Relaxed surfaces of GaZnAl2 (R3m)

Miller indices refer to the conventional cell with roughly a = 2.8 Å, c = 55.6 Å. A slab's termination, or an adsorbate's site, needn't be the most stable one. Unless it was free, the lattice is the bulk crystal's, which may come from another functional.

A (0001) slab (4 Al, 2 Ga and 2 Zn atoms), relaxed in r2SCAN+rVV10 with the first 4 atoms held:
8
Lattice="2.8261 0 0 -1.413 2.4474 0 0 0 29.6762" pbc="T T F"
Zn 1.413 0.816 11.323
Al 0 0 13.522
Al 0 1.632 15.811
Al 1.413 0.816 18.12
Ga 0 0 6.935
Zn 0 1.632 9.22
Al 0 0 20.417
Ga 0 1.632 22.76
